Relaxed structures: Nb3MoS7Se

One point defect at a time was put into Nb3MoS7Se: S vacancy (site 7 of 7); Nb vacancy (site 3 of 3). The perfect cell has 36 atoms. Its lattice was held, and the atoms relaxed.

A neutral S vacancy (site 7 of 7) in Nb3MoS7Se (R3m), 36-atom cell, relaxed in r2SCAN+rVV10:
35
Lattice="4.9755 -2.8726 0 0 5.7452 0 1.6585 0.9575 24.4546" pbc="T T T"
S 1.658 0.957 1.42
S 4.975 0.957 1.42
S 3.317 3.83 1.42
S 4.973 -0.958 4.4
S 3.316 1.913 4.4
S 1.659 4.788 4.4
Nb 1.654 0.959 5.959
Nb 4.978 0.959 5.959
Nb 3.316 3.826 5.959
S 4.97 -0.956 7.52
S 3.316 1.909 7.52
S 1.662 4.79 7.52
S 1.658 2.873 10.468
S 4.975 2.872 10.468
Nb 5.167 -1.069 12.088
Nb 3.316 2.137 12.088
Nb 1.469 4.678 12.089
S 3.318 0.001 13.089
S 1.658 2.873 13.714
S 4.976 2.872 13.714
Se 1.666 0.955 16.647
Se 4.971 0.955 16.647
Se 3.318 3.838 16.647
Mo 3.318 0.001 18.321
Mo 1.66 2.873 18.31
Mo 4.977 2.873 18.31
S 1.657 0.96 19.803
S 4.979 0.96 19.803
S 3.318 3.828 19.803
S 4.975 -0.958 22.754
S 3.317 1.915 22.754
S 1.658 4.788 22.754
Nb 1.658 0.957 24.319
Nb 4.975 0.957 24.319
Nb 3.317 3.83 24.319

A neutral S vacancy (site 7 of 7) in Nb3MoS7Se (R3m), 36-atom cell, relaxed in rVV10:
35
Lattice="5.0334 -2.906 0 0 5.8121 0 1.6778 0.9687 24.4609" pbc="T T T"
S 1.677 0.968 1.447
S 5.033 0.968 1.447
S 3.355 3.875 1.447
S 5.031 -0.969 4.382
S 3.354 1.936 4.382
S 1.677 4.843 4.382
Nb 1.673 0.97 5.962
Nb 5.035 0.97 5.962
Nb 3.354 3.87 5.962
S 5.027 -0.966 7.542
S 3.354 1.931 7.542
S 1.682 4.846 7.542
S 1.678 2.906 10.433
S 5.033 2.906 10.433
Nb 5.235 -1.084 12.075
Nb 3.356 2.17 12.075
Nb 1.476 4.727 12.075
S 3.355 0 13.059
S 1.678 2.906 13.727
S 5.033 2.906 13.727
Se 1.686 0.966 16.629
Se 5.028 0.966 16.63
Se 3.357 3.883 16.629
Mo 3.357 0.001 18.341
Mo 1.679 2.907 18.328
Mo 5.035 2.907 18.328
S 1.677 0.971 19.838
S 5.038 0.971 19.838
S 3.357 3.873 19.838
S 5.033 -0.969 22.748
S 3.355 1.937 22.748
S 1.678 4.843 22.748
Nb 1.677 0.968 24.334
Nb 5.033 0.968 24.334
Nb 3.355 3.874 24.334

A neutral Nb vacancy (site 3 of 3) in Nb3MoS7Se (R3m), 36-atom cell, relaxed in r2SCAN+rVV10:
35
Lattice="4.9755 -2.8726 0 0 5.7452 0 1.6585 0.9575 24.4546" pbc="T T T"
S 1.659 0.958 1.379
S 4.976 0.958 1.379
S 3.317 3.83 1.379
S 4.974 -0.958 4.325
S 3.315 1.914 4.33
S 1.657 4.787 4.325
Nb 1.659 0.958 5.888
Nb 4.972 0.958 5.888
Nb 3.315 3.827 5.888
S 4.974 -0.959 7.436
S 1.657 4.787 7.436
S 3.315 1.914 7.463
S 3.311 -1.083 10.486
S 0.922 0.532 10.492
S 0.718 3.409 10.486
Nb 4.984 -0.955 12.339
Nb 1.665 4.794 12.339
S 3.321 0.068 13.656
S 1.719 2.842 13.656
S 4.918 2.839 13.653
Se 1.658 0.957 16.654
Se 4.979 0.957 16.654
Se 3.319 3.833 16.654
Mo 3.319 0.002 18.32
Mo 1.661 2.873 18.32
Mo 4.977 2.873 18.32
S 1.66 0.958 19.805
S 4.978 0.958 19.805
S 3.319 3.832 19.805
S 4.976 -0.957 22.715
S 3.317 1.915 22.715
S 1.659 4.788 22.715
Nb 1.659 0.958 24.28
Nb 4.976 0.958 24.28
Nb 3.317 3.83 24.28

A neutral Nb vacancy (site 3 of 3) in Nb3MoS7Se (R3m), 36-atom cell, relaxed in rVV10:
35
Lattice="5.0334 -2.906 0 0 5.8121 0 1.6778 0.9687 24.4609" pbc="T T T"
S 1.678 0.969 1.402
S 5.033 0.969 1.402
S 3.356 3.875 1.402
S 5.031 -0.97 4.302
S 3.353 1.936 4.308
S 1.675 4.842 4.302
Nb 1.677 0.968 5.886
Nb 5.028 0.968 5.886
Nb 3.353 3.87 5.886
S 5.031 -0.97 7.45
S 1.675 4.842 7.45
S 3.353 1.936 7.481
S 3.354 -1.096 10.466
S 0.944 0.545 10.468
S 0.727 3.452 10.466
Nb 5.037 -0.967 12.338
Nb 1.681 4.846 12.338
S 3.357 0.079 13.659
S 1.747 2.868 13.659
S 4.965 2.866 13.657
Se 1.678 0.969 16.639
Se 5.038 0.969 16.639
Se 3.358 3.879 16.639
Mo 3.358 0.002 18.341
Mo 1.681 2.907 18.341
Mo 5.035 2.907 18.341
S 1.68 0.97 19.843
S 5.037 0.97 19.843
S 3.358 3.877 19.843
S 5.034 -0.969 22.706
S 3.356 1.937 22.706
S 1.678 4.843 22.706
Nb 1.678 0.969 24.292
Nb 5.033 0.969 24.292
Nb 3.356 3.875 24.292
